Relaxed surfaces of B9N9HBr3Sb2 (C2)

Miller indices refer to the conventional cell with roughly a = 12.3 Å, b = 4.3 Å, c = 26.7 Å, beta = 98.2°. A slab's termination, or an adsorbate's site, needn't be the most stable one. Unless it was free, the lattice is the bulk crystal's, which may come from another functional.

A (001) slab (18 B, 6 Br, 2 H, 18 N and 4 Sb atoms), relaxed in r2SCAN+rVV10 with the first 29 atoms held:
48
Lattice="4.3454 0 0 -2.1727 6.205 0 0 0 37.9008" pbc="T T F"
Br -0.755 4.841 13.547
Sb 4.008 0.451 14.255
Br 1.444 2.221 15.083
Br -0.552 4.991 17.234
H 1.918 5.972 17.691
B 2.213 0.419 18.207
N 3.599 0.497 18.184
N 1.445 1.409 18.897
B 0.002 1.46 18.904
N -0.725 2.463 19.631
B 2.177 2.463 19.6
B 0.001 3.521 20.289
N 1.449 3.513 20.277
B 2.174 4.572 20.948
N -0.724 4.575 20.955
B 0.002 5.63 21.625
N 1.449 5.628 21.621
B 0.001 0.475 22.299
N 1.449 0.477 22.299
B 2.174 1.527 22.98
N 3.622 1.525 22.981
B 0.002 2.576 23.658
N 1.45 2.578 23.658
N -0.723 3.628 24.336
B 2.174 3.629 24.336
B 0.002 4.678 25.015
N 1.45 4.68 25.014
N -0.723 5.728 25.695
B 2.174 5.73 25.695
Br 1.567 6.009 7.318
Sb 1.901 1.604 7.962
Br -0.622 3.423 8.55
Sb 1.804 0.278 10.543
Sb -0.37 1.835 11.687
B 2.175 0.57 26.377
N 3.622 0.575 26.376
B 0.001 1.623 27.062
N 1.449 1.615 27.062
N -0.724 2.68 27.736
B 2.174 2.669 27.729
B 0.004 3.734 28.409
N 1.448 3.73 28.382
N -0.727 4.791 29.109
B 2.174 4.765 29.064
N 1.426 5.781 29.704
B 0.041 5.797 29.781
H 4.091 0.302 30.203
Br 1.617 1.11 30.917
